Relaxed structures from a DFT study of the gas-phase silylation Hf(CH3O)4 + Si2H6 → Hf(CH3O)3(SiH3) + SiH3OCH3

They can include metastable forms and fragments. Learned potentials proposed many of the starting structures.

A free molecule (3 C, 12 H, 1 Hf, 3 O and 1 Si atoms, singlet), relaxed in ωB97X-D3(BJ):
20
pbc="F F F"
Hf -0.075 0.006 0.024
C 0.957 3.046 -0.794
H 1.26 3.058 -1.856
H 1.834 3.31 -0.179
H 0.184 3.818 -0.646
O 0.461 1.789 -0.435
C 1.625 -1.225 2.588
H 0.996 -1.405 3.477
H 2.089 -2.181 2.292
H 2.426 -0.519 2.868
O 0.85 -0.707 1.546
C -0.039 -2.045 -2.578
H 0.558 -2.941 -2.334
H 0.434 -1.533 -3.434
H -1.047 -2.372 -2.884
O -0.123 -1.19 -1.475
Si -2.674 0.235 0.824
H -3.287 -1.069 1.232
H -2.854 1.143 2.002
H -3.576 0.782 -0.239

A free molecule (1 C, 6 H, 1 O and 1 Si atoms, singlet), relaxed in ωB97X-D3(BJ):
9
pbc="F F F"
C 0.19 0.234 -1.322
H -0.225 0.02 -2.319
H 1.229 -0.14 -1.288
H 0.206 1.33 -1.178
O -0.621 -0.403 -0.351
Si -0.271 -0.285 1.252
H -0.289 1.139 1.692
H 1.084 -0.834 1.537
H -1.304 -1.06 1.976

The products' complex (4 C, 18 H, 1 Hf, 4 O and 2 Si atoms, singlet), relaxed in ωB97X-D3(BJ):
29
pbc="F F F"
Hf 0.47 0.147 -0.216
C 0.775 -0.925 -3.324
H 0.035 -1.711 -3.554
H 1.783 -1.372 -3.369
H 0.707 -0.148 -4.105
O 0.533 -0.367 -2.066
C -2.63 0.53 -1.179
H -3.31 -0.254 -1.54
H -2.023 0.907 -2.013
H -3.215 1.356 -0.75
O -1.739 -0.005 -0.196
C 3.586 0.078 0.909
H 3.938 1.11 1.077
H 4.264 -0.406 0.185
H 3.653 -0.469 1.866
O 2.275 0.084 0.43
C 0.227 -1.552 2.516
H 1.321 -1.437 2.517
H -0.027 -2.625 2.493
H -0.183 -1.112 3.44
O -0.322 -0.899 1.389
Si 0.173 2.855 -0.112
H 1.339 3.632 -0.639
H -0.018 3.338 1.294
H -1.019 3.375 -0.859
Si -2.305 -0.871 1.21
H -3.755 -0.694 0.823
H -2.308 -0.206 2.542
H -2.224 -2.359 1.23
